Relaxed crystal structures

Mn3Ni4Ga (P4/mmm), relaxed in r2SCAN:
{"group": "P4/mmm", "cell": {"a": 3.998, "c": 6.135}, "sites": [["Ga", "1a", 0, 0, 0], ["Mn", "1c", 0.5, 0.5, 0], ["Mn", "1b", 0, 0, 0.5], ["Mn", "1d", 0.5, 0.5, 0.5], ["Ni", "4i", 0, 0.5, 0.2492]]}

Mn4Ni5Be (P4/mmm), relaxed in r2SCAN:
{"group": "P4/mmm", "cell": {"a": 2.59, "c": 16.7}, "sites": [["Be", "1a", 0, 0, 0], ["Ni", "2h", 0.5, 0.5, 0.0786], ["Mn", "2g", 0, 0, 0.184], ["Ni", "2h", 0.5, 0.5, 0.2897], ["Mn", "2g", 0, 0, 0.3948], ["Ni", "1d", 0.5, 0.5, 0.5]]}

Mn2Co3Ni2Ga (P4mm), relaxed in r2SCAN:
{"group": "P4mm", "cell": {"a": 4.066, "c": 5.716}, "sites": [["Ga", "1a", 0, 0, 0], ["Mn", "1b", 0.5, 0.5, 0.0045], ["Ni", "2c", 0.5, 0, 0.2586], ["Mn", "1a", 0, 0, 0.5019], ["Co", "1b", 0.5, 0.5, 0.5265], ["Co", "2c", 0.5, 0, 0.7447]]}

MnNi3Ga (I4mm), relaxed in r2SCAN:
{"group": "I4mm", "cell": {"a": 3.732, "c": 33.336}, "sites": [["Ni", "2a", 0, 0, 0], ["Mn", "2a", 0, 0, 0.1], ["Ga", "2a", 0, 0, 0.2018], ["Ni", "2a", 0, 0, 0.3006], ["Ga", "2a", 0, 0, 0.3993], ["Mn", "2a", 0, 0, 0.4999], ["Ga", "2a", 0, 0, 0.6004], ["Mn", "2a", 0, 0, 0.7014], ["Ga", "2a", 0, 0, 0.8005], ["Mn", "2a", 0, 0, 0.9], ["Ni", "4b", 0, 0.5, 0.0502], ["Ni", "4b", 0, 0.5, 0.151], ["Ni", "4b", 0, 0.5, 0.2516], ["Ni", "4b", 0, 0.5, 0.3494], ["Ni", "4b", 0, 0.5, 0.4497]]}

Mn5Ni8Cu3Ga4 (I4mm), relaxed in r2SCAN:
{"group": "I4mm", "cell": {"a": 3.85, "c": 32.567}, "sites": [["Cu", "2a", 0, 0, 0], ["Mn", "2a", 0, 0, 0.104], ["Ga", "2a", 0, 0, 0.2034], ["Mn", "2a", 0, 0, 0.3024], ["Ga", "2a", 0, 0, 0.401], ["Mn", "2a", 0, 0, 0.4978], ["Ga", "2a", 0, 0, 0.6047], ["Mn", "2a", 0, 0, 0.7035], ["Ga", "2a", 0, 0, 0.8025], ["Mn", "2a", 0, 0, 0.9018], ["Cu", "4b", 0, 0.5, 0.0508], ["Ni", "4b", 0, 0.5, 0.1537], ["Ni", "4b", 0, 0.5, 0.2528], ["Ni", "4b", 0, 0.5, 0.3521], ["Ni", "4b", 0, 0.5, 0.4498]]}

Mn2Ni3Ge (I4/mmm), relaxed in r2SCAN:
{"group": "I4/mmm", "cell": {"a": 3.894, "c": 19.269}, "sites": [["Mn", "2a", 0, 0, 0], ["Mn", "2b", 0, 0, 0.5], ["Mn", "4e", 0, 0, 0.1667], ["Ge", "4e", 0, 0, 0.3308], ["Ni", "8g", 0, 0.5, 0.086], ["Ni", "4d", 0, 0.5, 0.25]]}

Mn2Ni3Ge (P4/nmm), relaxed in r2SCAN:
{"group": "P4/nmm", "origin": 2, "cell": {"a": 3.926, "c": 9.485}, "sites": [["Mn", "2c", 0.25, 0.25, 0.9992], ["Mn", "2c", 0.25, 0.25, 0.3337], ["Ge", "2c", 0.25, 0.25, 0.6603], ["Ni", "4f", 0.75, 0.25, 0.1729], ["Ni", "2b", 0.75, 0.25, 0.5]]}

Mn2Ni2CuGa (I4mm), relaxed in r2SCAN:
{"group": "I4mm", "cell": {"a": 3.996, "c": 18.715}, "sites": [["Mn", "2a", 0, 0, 0], ["Mn", "2a", 0, 0, 0.1744], ["Ga", "2a", 0, 0, 0.3355], ["Mn", "2a", 0, 0, 0.5007], ["Ga", "2a", 0, 0, 0.6752], ["Mn", "2a", 0, 0, 0.8362], ["Cu", "4b", 0, 0.5, 0.0893], ["Ni", "4b", 0, 0.5, 0.2558], ["Ni", "4b", 0, 0.5, 0.4164]]}

Mn2Ni3Ge (P4/mmm), relaxed in r2SCAN:
{"group": "P4/mmm", "cell": {"a": 3.873, "c": 9.772}, "sites": [["Mn", "1a", 0, 0, 0], ["Mn", "1c", 0.5, 0.5, 0], ["Ge", "2g", 0, 0, 0.3317], ["Mn", "2h", 0.5, 0.5, 0.3349], ["Ni", "4i", 0, 0.5, 0.1707], ["Ni", "2e", 0, 0.5, 0.5]]}

Mn5Ni8Cu3Ga4 (I4mm), relaxed in PBE:
{"group": "I4mm", "cell": {"a": 3.781, "c": 34.276}, "sites": [["Cu", "2a", 0, 0, 0], ["Mn", "2a", 0, 0, 0.1038], ["Ga", "2a", 0, 0, 0.2031], ["Mn", "2a", 0, 0, 0.302], ["Ga", "2a", 0, 0, 0.4007], ["Mn", "2a", 0, 0, 0.4978], ["Ga", "2a", 0, 0, 0.6042], ["Mn", "2a", 0, 0, 0.7029], ["Ga", "2a", 0, 0, 0.802], ["Mn", "2a", 0, 0, 0.9013], ["Cu", "4b", 0, 0.5, 0.0506], ["Ni", "4b", 0, 0.5, 0.1535], ["Ni", "4b", 0, 0.5, 0.2525], ["Ni", "4b", 0, 0.5, 0.3514], ["Ni", "4b", 0, 0.5, 0.45]]}

Mn2Ni3Ge (I4/mmm), relaxed in PBE:
{"group": "I4/mmm", "cell": {"a": 3.696, "c": 21.177}, "sites": [["Mn", "2a", 0, 0, 0], ["Mn", "2b", 0, 0, 0.5], ["Mn", "4e", 0, 0, 0.1677], ["Ge", "4e", 0, 0, 0.3347], ["Ni", "8g", 0, 0.5, 0.0835], ["Ni", "4d", 0, 0.5, 0.25]]}
